Relaxed surfaces of TiScBiO6 (I4)

Miller indices refer to the conventional cell with roughly a = 10.7 Å, c = 9.5 Å. A slab's termination, or an adsorbate's site, needn't be the most stable one. Unless it was free, the lattice is the bulk crystal's, which may come from another functional.

A (110) slab (8 Bi, 48 O, 8 Sc and 8 Ti atoms), relaxed in r2SCAN:
72
Lattice="8.9363 0 0 -3.8977 8.0414 0 0 0 29.3235" pbc="T T F"
O 5.11 2.339 7.37
O -2.17 5.259 7.515
O -0.651 7.737 7.493
Sc 6.37 3.53 8.444
Bi 4.715 0.744 8.507
Ti -1.026 6.189 8.467
O 6.622 1.444 9.327
O -0.752 4.312 9.287
O 0.924 6.839 9.275
O 0.419 1.544 9.901
O 2.194 4.205 9.934
O -2.008 6.875 9.88
O 3.871 6.992 9.883
O 3.61 1.599 10.028
O 5.184 4.143 9.952
Ti 7.753 0.724 10.627
Sc 2.155 6.141 10.737
Bi 0.417 3.47 10.752
Bi 5.385 5.957 11.027
Sc 1.997 0.639 11.063
Ti 3.597 3.304 11.088
O 2.335 8.012 11.705
O -1.117 2.457 11.768
O -3.625 7.85 11.847
O 2.057 2.545 11.887
O 3.693 5.067 11.872
O 0.579 5.24 11.907
O 4.823 2.576 12.391
O -2.186 5.242 12.412
O -0.673 7.786 12.451
Bi 4.966 0.627 13.207
Sc 6.675 3.302 13.253
Ti -0.521 5.908 13.339
O -0.65 4.222 14.225
O 0.955 6.806 14.194
O 6.506 1.503 14.297
O -1.485 6.51 15.027
O 4.083 1.256 15.098
O 5.708 3.828 15.129
Ti 5.544 2.108 15.985
Bi -1.602 4.742 16.116
Sc 0.061 7.447 16.07
O 5.67 0.319 16.911
O 7.3 2.79 16.872
O 0.214 5.464 16.933
O 4.463 2.806 17.417
O 1.393 2.961 17.436
O 8.645 0.162 17.476
O 2.949 5.533 17.451
O 2.699 0.066 17.555
O 6.191 5.596 17.618
Ti 1.404 4.678 18.235
Sc -0.296 2.076 18.261
Bi 3.011 7.444 18.296
Bi 2.941 1.889 18.572
Sc 4.586 4.618 18.586
Ti -2.73 7.292 18.696
O -0.136 3.946 19.295
O 1.207 1.051 19.423
O 7.063 1.192 19.444
O 2.827 3.809 19.389
O 1.467 6.472 19.372
O 4.604 6.533 19.441
O 4.209 1.204 20.037
O 5.751 3.814 20.048
O -1.589 6.589 19.996
Bi -1.387 4.567 20.817
Ti 6.016 1.776 20.857
Sc 0.398 7.272 20.879
O 5.679 0.341 21.808
O 7.246 2.788 21.831
O -0.124 5.618 21.953

A (213) slab (16 Bi, 96 O, 16 Sc and 16 Ti atoms), relaxed in r2SCAN with the first 61 atoms held:
144
Lattice="8.9363 0 0 -2.5193 23.0708 0 0 0 25.5462" pbc="T T F"
O 6.41 2.027 10.769
O 0.726 2.158 10.828
O -0.204 9.878 10.76
O 1.892 18.097 10.802
O 5.648 9.926 10.91
O -1.063 17.479 10.854
O 3.444 2.687 11.031
O 2.791 10.391 11.031
O 4.871 17.446 10.956
Ti 4.195 6.283 11.216
Sc 3.409 14.07 11.152
Bi 2.605 21.813 11.16
Bi 0.696 16.517 11.437
Ti 2.271 1.237 11.547
Sc 1.482 8.854 11.455
Ti 6.45 16.222 11.54
Sc 8.038 0.926 11.567
Bi 7.162 8.639 11.614
Bi 5.254 3.343 11.891
Ti 4.526 11.176 11.871
Sc 3.591 18.781 11.87
O 5.83 7.097 12.035
O 5.254 14.779 12.02
O 3.831 0.096 12.068
O 3.05 7.54 12.141
O -0.939 15.296 12.187
O 4.33 22.426 12.182
O -1.674 23.052 12.229
O -0.075 7.603 12.301
O 2.25 15.371 12.256
O 4.313 5.115 12.729
O 3.577 12.728 12.746
O 2.706 20.519 12.817
O 5.998 11.902 12.858
O 6.881 4.156 12.951
O 5.141 19.645 12.976
O 2.315 1.72 13.4
O 4.411 9.939 13.441
O 6.41 16.94 13.408
O 8.167 1.768 13.549
O 1.456 9.321 13.493
O 0.726 17.071 13.467
O 7.39 9.288 13.595
O 5.311 2.233 13.67
O 3.444 17.6 13.67
Sc 5.929 5.913 13.791
Bi 5.124 13.655 13.799
Ti 4.195 21.197 13.855
Sc 4.001 0.697 14.095
Bi 3.215 8.359 14.076
Ti 0.033 8.064 14.179
Sc -0.898 15.84 14.206
Ti 2.271 16.15 14.186
Bi 0.745 0.481 14.254
Ti 7.045 3.018 14.51
Sc 6.11 10.623 14.51
Bi 5.254 18.256 14.531
O 7.773 6.621 14.659
O 3.831 15.009 14.708
O 5.83 22.01 14.675
O 3.05 22.453 14.78
O 2.686 0.229 6.708
O 0.675 22.088 6.731
O 3.611 5.138 7.609
O 2.406 13.068 7.812
O 7.302 9.765 7.922
O 6.172 17.674 7.85
O 7.688 2.396 8.045
O 1.856 3.059 8.138
O 4.043 10.1 8.157
O 3.122 18.16 8.291
O 4.699 1.994 8.411
O 0.932 10.787 8.446
Bi 2.818 6.879 8.462
O 0.346 18.636 8.535
Sc 1.214 23.024 8.531
Bi 0.593 1.716 8.823
Ti 1.795 14.433 8.827
Sc -1.032 17.24 8.845
Sc 5.646 9.152 8.913
Ti -0.219 9.394 8.947
Ti 6.359 1.531 8.985
Sc 3.6 3.779 9.045
Bi 4.649 16.994 8.967
Bi 2.776 11.341 9.072
O 0.466 15.798 9.293
Ti 1.851 19.218 9.263
O 1.248 8.156 9.386
O 3.389 15.32 9.358
O 3.094 22.867 9.364
O 8.126 0.368 9.527
O 4.51 7.497 9.55
O 1.24 21.064 9.64
O 2.241 0.468 9.674
O 7.28 8.06 9.67
O 6.321 15.802 9.707
O 2.764 5.618 10.15
O 5.161 4.639 10.292
O 4.241 12.348 10.258
O 1.682 13.516 10.279
O 3.47 20.049 10.322
O 1.594 7.103 14.812
O 6.873 14.328 14.836
O 0.819 14.874 14.841
O -0.018 22.418 14.828
O 4.656 7.04 14.909
O -0.373 3.625 15.414
O 6.171 4.574 15.426
O 5.257 12.376 15.368
O 4.374 19.976 15.42
O -1.977 19.083 15.494
O 0.029 8.878 16.014
O 3.206 8.952 16.011
O 2.344 16.602 15.996
O 3.994 1.199 16.123
O 6.891 1.741 16.117
O 5.791 9.36 16.235
O 1.102 1.152 16.255
O 7.363 11.457 16.305
O 5.343 17.066 16.326
Ti 6.756 13.257 16.469
O -0.627 16.693 16.547
Bi 7.665 5.511 16.601
Bi 5.655 0.103 16.706
Ti 4.768 7.718 16.685
Sc 4.084 15.407 16.715
Sc 5.958 20.882 16.668
Ti -0.009 22.739 16.657
Sc 1.706 7.611 16.773
Bi 0.836 15.242 16.871
Ti 6.925 17.984 16.94
Sc 8.552 2.471 16.982
O -1.261 21.67 17.243
O 6.349 6.97 17.327
Bi 7.538 9.595 17.324
O -0.589 13.865 17.267
O 5.499 14.181 17.348
O 0.365 6.354 17.398
O 1.53 22.137 17.545
O 4.709 22.242 17.516
O 3.451 7.193 17.733
O 2.492 14.698 17.846
O 7.815 3.981 17.97
O 6.412 19.201 18.019

A (100) slab (8 Bi, 48 O, 8 Sc and 8 Ti atoms), relaxed in r2SCAN with the first 21 atoms held:
72
Lattice="9.4896 0 0 0 10.7093 0 0 0 25.5767" pbc="T T F"
O 3.209 9.057 10.936
O 0.019 8.939 10.976
O 6.264 9.042 10.975
O -0.001 5.026 11.417
Ti 0.021 6.96 11.374
O 0.019 2.28 11.486
O 3.259 4.903 11.521
Sc 3.145 6.963 11.496
O 3.209 2.32 11.604
O 6.264 2.281 11.589
Sc 7.89 3.595 11.648
O 6.198 4.871 11.588
Bi 6.326 6.947 11.555
Ti 4.765 3.473 11.651
Bi 1.581 3.654 11.664
O 1.453 7.023 12.772
O 8.004 7.09 12.805
O 4.744 7.193 12.927
O 4.744 3.516 13.585
O 8.004 3.619 13.708
O 1.453 3.686 13.74
O 2.035 1.752 7.448
O 0.785 1.827 7.592
O 0.096 8.938 8.289
O 6.239 8.902 8.363
O 3.317 8.974 8.377
O 4.764 0.325 9.463
O 8.054 0.401 9.491
O 7.946 2.952 9.505
Ti 4.879 8.916 9.464
Sc 7.915 8.956 9.477
Bi 6.357 1.601 9.625
Sc 3.114 1.695 9.58
O 4.767 2.993 9.609
O 1.53 3.083 9.627
Bi 1.626 9.033 9.574
Ti 0.08 1.749 9.664
O 1.445 0.482 9.757
O 4.765 7.038 10.146
O 1.515 6.936 10.221
O 7.968 6.931 10.213
O 3.18 8.44 14.71
Bi 1.59 6.989 14.808
Sc 7.87 7.196 14.837
O 0.006 8.593 14.819
Bi 6.353 3.85 14.9
O 3.296 5.796 14.945
O 6.22 5.913 14.937
Ti 4.775 7.268 14.911
O 9.407 5.748 14.994
Sc 3.121 3.759 15.115
O 6.253 8.478 15.143
O 6.293 1.579 15.243
Ti 0.09 3.808 15.222
O 0.154 1.83 15.765
O 3.097 1.808 16.097
O 4.848 3.583 16.255
O 7.943 3.678 16.283
O 1.484 3.986 16.326
Ti 4.991 1.516 16.563
Sc 7.779 1.535 16.569
Ti 9.463 8.981 16.593
Sc 3.104 9.08 16.606
O 4.503 7.611 16.794
O 1.524 7.703 16.771
O 4.634 10.389 16.828
O 8.207 7.683 16.915
O 8.162 10.313 16.946
O 1.468 10.221 17.175
Bi 1.491 1.642 17.339
Bi 6.307 8.903 17.28
O 6.196 1.65 17.831

A (123) slab (16 Bi, 96 O, 16 Sc and 16 Ti atoms), relaxed in r2SCAN with the first 54 atoms held:
144
Lattice="8.9363 0 0 2.5193 23.0708 0 0 0 25.2678" pbc="T T F"
Ti 4.526 16.051 10.829
Bi 2.735 0.543 10.898
Sc 3.591 8.28 10.858
O 1.794 2.495 11.076
O 3.577 17.809 11.119
Bi 0.696 6.005 11.228
O 2.706 10.238 11.151
Sc 10.418 13.727 11.236
Ti 11.207 21.518 11.297
Ti 6.45 5.763 11.426
Sc 8.038 21.233 11.422
Bi 7.162 13.58 11.459
O 5.998 17.071 11.507
O 4.362 1.67 11.614
O 5.141 9.471 11.6
Sc 3.409 3.609 11.8
Bi 5.124 19.042 11.79
Ti 4.195 11.231 11.893
O 3.831 20.625 12.178
O 3.05 12.728 12.331
O 5.254 4.573 12.372
O 7.997 5.116 12.352
O 2.25 5.211 12.391
O 5.83 12.276 12.384
O 9.781 20.572 12.369
O 8.862 12.843 12.46
O 6.849 19.969 12.539
O 4.411 15.428 12.729
O 2.791 0.112 12.949
O 6.41 7.079 12.935
O 9.662 7.223 12.945
O 11.251 22.608 12.871
O 3.444 7.789 12.954
O 10.393 14.866 12.99
O 8.167 22.704 12.996
O 7.39 14.87 13.097
Ti 4.526 1.137 13.469
Bi 5.254 8.701 13.537
Sc 6.11 16.438 13.497
O 4.313 10.653 13.716
O 3.577 2.896 13.759
O 5.225 18.395 13.791
Ti 2.271 6.605 13.936
Bi 3.215 14.162 13.868
Sc 4.001 21.885 13.876
O 5.998 2.158 14.147
Sc 8.038 6.319 14.062
Ti 8.969 13.921 14.065
Bi 9.682 21.737 14.099
O 7.66 17.629 14.239
O 6.881 9.828 14.253
Bi 5.124 4.128 14.429
Sc 5.929 11.767 14.44
Ti 6.714 19.388 14.533
O 6.152 5.862 7.519
O 7.251 13.535 7.618
O 7.731 21.364 7.609
O 10.838 22.204 7.626
O 4.023 14.015 7.7
O 9.902 14.527 7.746
O 3.118 6.491 7.761
O 9.271 6.948 7.824
O 4.972 21.729 7.949
O 2.184 17.354 8.026
O 0.602 2.192 8.147
O 1.26 9.62 8.076
Sc 1.028 0.114 8.234
Ti 1.83 7.756 8.295
Bi 2.732 15.426 8.288
Sc 7.879 5.744 8.599
Bi 9.518 21.081 8.635
Sc 5.579 13.216 8.717
Ti 8.68 13.477 8.653
Bi 4.623 5.555 8.782
Ti 6.283 20.935 8.792
O 3.567 8.934 8.935
O 2.693 1.283 8.995
O 4.45 16.597 9.059
Bi 2.576 10.785 9.151
Sc 3.379 18.477 9.23
Ti 1.647 3.03 9.275
O 10.222 12.379 9.51
O 3.376 4.089 9.579
O 0.538 4.608 9.628
O 5.241 19.491 9.665
O 2.196 20.113 9.702
O 4.327 11.793 9.763
O 7.241 12.404 9.799
O 8.081 20.049 9.766
O 6.347 4.728 9.878
O 1.852 7.359 10.161
O 5.649 14.533 10.339
O 8.726 14.493 10.259
O 6.446 22.012 10.329
O 3.43 22.727 10.289
O 7.87 6.756 10.354
O 2.773 15.062 10.357
O 9.658 22.223 10.376
O 4.858 6.721 10.482
O 3.858 5.745 14.834
O 5.582 20.905 14.886
O 0.839 5.58 14.952
O 7.776 12.694 14.979
O 1.578 13.247 15.017
O 2.489 20.874 15.019
O 4.753 13.294 15.067
O 8.396 20.393 15.055
O 6.901 5.017 15.156
O 4.412 0.551 15.461
O 2.276 7.655 15.463
O 3.251 15.333 15.535
O 8.988 15.256 15.649
O 3.978 23.05 15.595
O 5.332 8.29 15.671
O 9.986 23.035 15.733
O 8.16 7.752 15.814
O 5.966 15.978 15.787
Ti 7.055 9.296 15.999
Sc 6.185 1.607 16.143
Bi 7.791 16.906 16.156
O 5.117 3.435 16.317
O 6.741 18.867 16.311
O 6.076 11.004 16.384
Bi 5.667 22.238 16.481
Sc 4.102 6.787 16.589
Ti 4.847 14.484 16.597
Bi 0.807 6.604 16.744
Sc 1.722 14.346 16.738
Ti 2.491 21.759 16.662
O 8.348 10.227 17.018
Bi 7.727 12.233 17.017
Ti 6.741 4.558 17.078
Sc 8.425 20.032 17.088
O 7.12 2.803 17.441
O 6.274 13.643 17.438
O 8.995 17.938 17.359
O 5.474 5.795 17.543
O 10.168 20.887 17.534
O 8.373 5.382 17.583
O 4.047 21.494 17.618
O 7.186 21.551 17.588
O 9.344 13.169 17.733
O 3.507 14.282 17.726
O 2.471 6.476 17.844

A (112) slab (12 Bi, 72 O, 12 Sc and 12 Ti atoms), relaxed in r2SCAN with the first 44 atoms held:
108
Lattice="8.9363 0 0 0 15.1452 0 0 0 27.5663" pbc="T T F"
O 1.892 5.308 11.471
O 1.794 0.434 11.61
O 7.873 4.709 11.629
O 4.871 4.694 11.736
O 1.312 10.522 11.834
O 7.262 10.436 12.013
O 4.362 14.673 11.996
O 4.33 9.812 12.075
Bi 0.696 3.863 12.372
Sc 3.591 6.168 12.403
Sc 3.409 1.404 12.517
Ti 6.45 3.591 12.524
O 8.732 12.353 12.862
O 2.706 8.045 13.033
O 5.648 12.426 13.001
O 2.791 12.905 13.039
O 5.254 2.253 13.248
O 7.997 2.792 13.323
O 5.141 7.212 13.341
O 2.25 2.878 13.378
Sc 1.482 11.466 13.725
Ti 4.526 13.825 13.729
Ti 4.195 8.893 13.937
Bi 7.162 11.282 13.919
O 6.41 4.624 14.239
O 3.577 0.361 14.321
O 0.726 4.763 14.274
O 3.444 5.319 14.382
O 5.83 9.837 14.602
O 3.05 10.291 14.629
O 5.998 14.712 14.575
O 8.862 10.382 14.776
Ti 2.271 3.982 15.143
Bi 5.254 6.115 15.115
Bi 5.124 1.457 15.197
Sc 8.038 3.679 15.216
O 4.411 12.881 15.491
O 4.313 8.006 15.631
O 1.456 12.282 15.65
O 7.39 12.267 15.757
O 3.831 2.949 15.855
O 0.845 2.864 16.033
O 6.881 7.1 16.017
O 6.849 2.24 16.096
O 5.186 11.976 7.296
O 8.297 12.896 7.628
O 2.474 12.398 7.846
O 1.781 7.145 7.935
O 8.328 9.906 7.984
Bi 6.998 11.41 8.099
Sc 1.035 8.846 8.387
Sc 0.992 13.739 8.354
Ti 3.779 11.453 8.527
O 0.607 0.644 8.648
O 6.144 4.223 8.686
O 3.12 4.804 8.937
O 2.674 9.934 9.129
O 0.281 5.215 9.159
O 5.483 10.366 9.245
O 2.678 14.735 9.344
Ti 1.81 6.102 9.415
Sc 7.879 3.945 9.727
Ti 1.636 1.279 9.926
Bi 4.592 3.807 9.877
O 7.336 12.011 10.109
O 0.963 8.044 10.226
O 4.002 12.238 10.248
O 0.928 12.866 10.327
O 3.374 2.213 10.453
O 0.502 2.664 10.599
O 3.475 7.143 10.571
O 6.31 2.777 10.883
Bi 2.628 8.948 11.08
Sc 5.576 11.11 11.08
Bi 2.758 13.691 11.079
Ti 8.758 11.586 11.21
Bi 3.198 11.451 16.334
Sc 5.953 8.976 16.463
Ti 0.052 11.137 16.531
Sc 6.053 13.74 16.508
O 2.299 4.815 16.848
O 5.301 0.459 17.022
O 8.132 4.833 17.165
O 5.297 5.399 17.187
O 7.784 9.737 17.202
O 1.592 10.217 17.247
O 4.674 10.273 17.358
Ti 7.03 6.276 17.646
Sc 4.006 3.842 17.726
Bi 0.795 3.616 17.936
Ti 6.645 1.68 18
O 7.613 14.543 17.989
O 3.146 12.187 18.239
O 0.028 11.992 18.307
O 6.026 7.961 18.363
O 5.721 12.729 18.411
O 8.316 2.355 18.62
O 5.459 2.8 18.606
O 8.287 6.979 18.838
O 2.452 3.3 19.013
Ti 4.737 11.136 19.015
O 6.869 0.106 19.069
Bi 7.685 8.977 19.134
Sc 1.707 10.877 19.14
Bi 7.486 12.9 19.499
O 6.459 10.597 19.755
O 0.361 9.672 20.07
O 3.464 10.629 20.129

A (121) slab (12 Bi, 72 O, 12 Sc and 12 Ti atoms), relaxed in r2SCAN with the first 39 atoms held:
108
Lattice="8.9363 0 0 1.3785 14.2422 0 0 0 27.6887" pbc="T T F"
O 9.252 6.679 11.643
O 6.25 6.581 11.687
O 3.221 11.046 11.726
O 8.228 1.584 11.927
Ti 3.385 9.126 11.929
O 3.27 7.132 12.066
Ti 9.471 13.76 12.138
O 9.589 11.854 12.288
O 2.223 1.968 12.422
O 5.21 2.165 12.399
Sc 0.48 3.094 12.678
Ti 3.649 3.317 12.895
O 7.789 4.424 12.958
O 2.104 4.468 13.095
O 4.858 8.882 13.13
Sc 4.969 6.799 13.291
O 2.17 13.698 13.291
O 4.823 4.672 13.624
Sc 2.268 11.602 13.592
O 2.436 9.519 13.668
O 8.326 13.917 13.691
O 5.202 13.841 13.845
Bi 2.124 0.803 14.152
Sc 5.379 1.065 14.205
O 3.693 2.268 14.497
O 0.609 2.189 14.633
Bi 6.633 4.475 14.688
O 6.519 6.56 14.673
O 4.113 11.434 14.7
O 6.689 2.412 15.059
Bi 3.983 9.361 15.062
O 4.085 7.264 15.215
O 6.856 11.657 15.196
O 10.046 11.656 15.298
Ti 5.309 12.759 15.448
Bi 8.492 13.032 15.597
O 6.733 14.111 15.919
O 8.26 4.235 16.001
O 3.73 14.013 15.963
O 5.685 3.288 7.296
O 3.302 8.084 7.31
O 7.535 14.12 7.542
O 3.256 4.785 7.678
Ti 6.001 1.663 7.908
O 6.153 8.749 7.909
O 5.963 10.212 7.946
Ti 3.19 6.476 8.123
O 9.067 8.963 8.2
Sc 3.956 9.648 8.25
Ti 7.797 10.01 8.68
O 2.733 11.072 8.686
Sc 4.715 4.086 8.894
O 7.508 1.519 9.012
O 4.813 6.233 9.038
Sc 8.671 13.632 9.088
O 8.695 11.539 9.22
O 4.932 2.023 9.418
O 1.915 6.591 9.46
O 7.715 6.481 9.558
Sc 9.304 7.888 9.948
Bi 6.032 7.638 9.957
O 4.414 8.945 10.177
O 7.524 9.151 10.289
O 1.446 13.383 10.32
O 6.583 4.054 10.36
Bi 1.653 11.322 10.372
Bi 6.522 2.026 10.846
O 1.63 9.253 10.807
O 3.582 4.219 10.901
O 9.342 4.23 10.894
O 7.935 14.114 10.93
Ti 7.816 5.298 11.173
Bi 2.081 5.581 11.339
O 5.727 9.024 16.194
O 8.262 0.349 16.337
Ti 8.434 2.324 16.301
Ti 5.699 7.023 16.398
O 5.666 5.046 16.57
O 8.667 9.471 16.71
O 2.675 9.564 16.654
Sc 6.885 10.583 17.034
Ti 1.155 10.733 17.189
O 5.262 11.931 17.244
O 1.106 2.048 17.255
O 8.552 11.968 17.392
Sc 2.35 14.1 17.495
O 7.205 6.921 17.581
O 4.363 7.051 17.814
Sc 7.299 4.728 17.931
O 2.397 12.078 17.916
O 7.699 2.707 18.01
O 1.244 7.097 17.97
Bi 8.422 8.402 18.532
Sc 2.92 8.52 18.504
O 1.198 9.708 18.797
O 6.975 9.738 18.883
O 2.43 4.426 19.109
Bi 4.136 5.479 19.096
Bi 4.176 11.851 19.094
O 8.868 4.792 19.19
O 1.775 0.321 19.327
Bi 0.657 2.575 19.253
O 4.045 9.853 19.251
O 0.288 0.325 19.399
O 5.919 4.784 19.522
Ti 1.144 6.146 19.477
O 2.921 6.849 20.072
O 8.916 7.36 20.258

A (123) slab (16 Bi, 96 O, 16 Sc and 16 Ti atoms), relaxed in r2SCAN with the first 60 atoms held:
144
Lattice="8.9363 0 0 2.5193 23.0708 0 0 0 27.6025" pbc="T T F"
O 4.871 21.626 11.573
Ti 2.007 7.893 11.944
Sc 1.072 0.123 11.973
Bi 2.735 15.457 12.013
O 1.058 9.652 12.234
O 10.73 17.409 12.191
O 9.123 2.08 12.266
Bi 9.632 20.918 12.343
Sc 7.899 5.57 12.351
Ti 8.688 13.361 12.412
Sc 5.519 13.075 12.537
Ti 6.45 20.677 12.541
Bi 4.643 5.423 12.574
O 3.479 8.914 12.622
O 2.622 1.314 12.715
O 4.362 16.584 12.729
Bi 2.605 10.884 12.905
Sc 3.409 18.523 12.915
Ti 1.675 3.073 13.008
O 10.248 12.468 13.293
O 0.531 4.571 13.446
O 3.311 4.119 13.499
O 7.262 12.415 13.484
O 5.254 19.486 13.487
O 7.997 20.029 13.467
O 2.25 20.124 13.506
O 6.342 4.685 13.575
O 4.33 11.811 13.654
O 1.892 7.271 13.844
O 8.732 14.451 13.986
O 6.41 21.993 14.05
O 7.873 6.708 14.105
O 5.648 14.547 14.111
O 2.791 15.025 14.064
O 9.662 22.136 14.06
O 3.444 22.702 14.069
O 4.871 6.712 14.212
Sc 3.591 8.28 14.613
Ti 4.526 16.051 14.584
Bi 2.735 0.543 14.652
O 1.794 2.495 14.831
O 2.706 10.238 14.906
O 3.577 17.809 14.874
Bi 0.696 6.005 14.983
Sc 10.418 13.727 14.991
Ti 11.207 21.518 15.051
Ti 6.45 5.763 15.18
Bi 7.162 13.58 15.214
Sc 8.038 21.233 15.177
O 5.998 17.071 15.262
O 4.362 1.67 15.368
O 5.141 9.471 15.354
Bi 5.124 19.042 15.544
Sc 3.409 3.609 15.555
Ti 4.195 11.231 15.648
O 3.831 20.625 15.933
O 5.254 4.573 16.127
O 7.997 5.116 16.106
O 3.05 12.728 16.086
O 9.781 20.572 16.123
O 2.248 11.588 8.741
O 4.721 5.18 8.751
O 7.285 6.191 8.786
O 8.208 14.429 8.763
O 2.903 21.582 8.813
O 1.412 5.332 8.935
O 2.42 14.097 8.93
O 9.077 21.925 8.96
O 7.671 1.565 9.173
O 9.601 17.367 9.187
Bi 9.229 6.98 9.281
O 5.129 12.714 9.251
Bi 7.38 12.695 9.401
Sc 9.824 15.305 9.351
Ti 10.613 22.746 9.418
Ti 3.413 12.754 9.659
Ti 6.175 5.196 9.779
Bi 4.506 20.541 9.775
Sc 3.094 4.895 9.897
Sc 8.027 20.547 9.877
O 1.033 0.791 10.046
O 1.828 8.521 10.112
O 2.732 16.319 10.139
Sc 1.351 10.555 10.183
Bi 9.044 2.653 10.265
Ti 10.709 17.999 10.403
O 7.733 4.198 10.675
O 3.33 19.124 10.777
O 9.52 19.556 10.778
O 9.034 12.016 10.918
O 6.499 19.713 10.936
O 1.896 3.538 11.008
O 4.75 4.142 10.99
O 3.082 11.27 10.978
O 7.057 13.615 11.322
O 10.755 22.299 11.293
O 6.204 6.296 11.35
O 3.155 6.378 11.408
O 9.256 6.803 11.422
O 9.763 14.716 11.441
O 3.851 13.794 11.471
O 7.899 21.717 11.506
O 2.328 5.213 16.115
O 5.875 12.255 16.183
O 8.906 12.733 16.16
O 6.855 19.986 16.279
O 4.416 15.456 16.567
O 11.245 22.612 16.573
O 9.683 7.152 16.695
O 10.408 14.904 16.741
O 2.798 0.159 16.791
O 6.479 7.105 16.773
O 7.456 14.892 16.846
O 3.46 7.805 16.891
O 8.158 22.713 16.934
Ti 4.512 1.18 17.12
Sc 6.124 16.441 17.18
Bi 5.285 8.746 17.269
O 4.236 10.703 17.434
O 3.551 2.873 17.514
O 5.233 18.344 17.478
Bi 3.124 14.067 17.643
Sc 4.032 21.797 17.634
Ti 2.352 6.326 17.704
Ti 8.896 13.613 17.798
Sc 8.135 6.191 17.868
Bi 9.723 21.631 17.876
O 5.819 2.09 18.145
Bi 5.207 4.101 18.149
Sc 5.9 11.868 18.21
Ti 6.68 19.645 18.275
O 7.493 17.552 18.413
O 0.937 5.207 18.527
O 6.486 9.789 18.475
O 3.778 5.556 18.56
O 5.454 20.861 18.637
O 7.627 12.755 18.664
O 4.674 13.427 18.725
O 8.313 20.449 18.734
O 1.499 13.345 18.778
O 6.796 5.043 18.888
O 2.445 21.498 18.976
O 0.988 6.541 19.114
O 6.808 18.126 19.474

A (112) slab (12 Bi, 72 O, 12 Sc and 12 Ti atoms), relaxed in r2SCAN with the first 52 atoms held:
108
Lattice="8.9363 0 0 0 15.1452 0 0 0 29.0695" pbc="T T F"
Ti 8.688 11.554 11.838
Bi 2.735 13.688 11.81
Bi 2.605 9.03 11.892
Sc 5.519 11.252 11.912
O 1.892 5.308 12.187
O 1.794 0.434 12.326
O 7.873 4.709 12.345
O 4.871 4.694 12.452
O 1.312 10.522 12.55
O 7.262 10.436 12.728
O 4.362 14.673 12.712
O 4.33 9.812 12.791
Bi 0.696 3.863 13.087
Sc 3.591 6.168 13.119
Sc 3.409 1.404 13.233
Ti 6.45 3.591 13.24
O 8.732 12.353 13.578
O 2.706 8.045 13.749
O 5.648 12.426 13.717
O 2.791 12.905 13.755
O 5.254 2.253 13.964
O 7.997 2.792 14.039
O 2.25 2.878 14.094
O 5.141 7.212 14.057
Sc 1.482 11.466 14.441
Ti 4.526 13.825 14.445
Bi 7.162 11.282 14.635
Ti 4.195 8.893 14.653
O 3.577 0.361 15.037
O 6.41 4.624 14.955
O 0.726 4.763 14.99
O 3.444 5.319 15.098
O 5.83 9.837 15.318
O 3.05 10.291 15.345
O 5.998 14.712 15.291
O 8.862 10.382 15.491
Bi 5.254 6.115 15.831
Bi 5.124 1.457 15.912
Sc 8.038 3.679 15.932
Ti 2.271 3.982 15.858
O 4.411 12.881 16.207
O 4.313 8.006 16.347
O 1.456 12.282 16.366
O 7.39 12.267 16.472
O 3.831 2.949 16.571
O 0.845 2.864 16.749
O 6.881 7.1 16.732
O 6.849 2.24 16.811
Bi 3.215 11.436 17.108
Sc 6.11 13.741 17.14
Sc 5.929 8.977 17.254
Ti 0.033 11.163 17.261
O 5.215 12.154 8.16
O 8.305 12.979 8.32
O 2.457 12.38 8.538
O 1.54 7.341 8.679
Bi 6.988 11.715 9.144
Sc 1.045 13.775 9.094
O 0.653 0.672 9.328
Sc 0.995 9.07 9.335
Ti 3.782 11.488 9.255
O 2.87 4.949 9.593
O 0.111 5.323 9.868
O 2.761 9.927 9.878
O 8.56 10.508 9.934
O 5.564 10.447 10.031
Ti 1.665 6.259 10.144
O 2.715 14.746 10.065
Sc 8.038 3.84 10.547
Ti 1.69 1.251 10.648
Bi 4.432 3.892 10.554
O 0.931 8.08 11.029
O 3.952 12.248 10.965
O 0.921 12.913 11.036
O 7.14 12.45 11.083
O 3.301 2.265 11.187
O 0.536 2.672 11.301
O 3.386 7.194 11.271
O 6.396 2.915 11.394
O 2.274 4.796 17.538
O 5.207 0.45 17.736
O 8.125 4.803 17.882
O 5.282 5.392 17.85
O 7.78 9.727 17.933
O 1.602 10.22 17.984
O 4.776 10.411 18.104
O 7.652 14.709 18.137
Sc 3.994 3.829 18.444
Ti 7.027 6.251 18.352
Bi 0.755 3.543 18.671
Ti 6.586 1.534 18.834
O 0.046 12.05 18.944
O 3.178 12.17 19.046
O 6.028 7.893 19.055
O 5.917 12.834 19.194
O 5.467 2.853 19.255
O 8.33 2.252 19.375
O 8.292 6.953 19.549
O 2.433 3.289 19.722
Sc 1.531 11.024 19.804
Ti 4.972 11.376 19.799
Bi 7.684 8.937 19.854
Bi 7.652 13.844 19.989
O 6.453 0.442 20.276
O 6.293 10.352 20.512
O 0.359 9.677 20.756
O 3.404 10.548 20.986
O 3.937 11.713 21.452
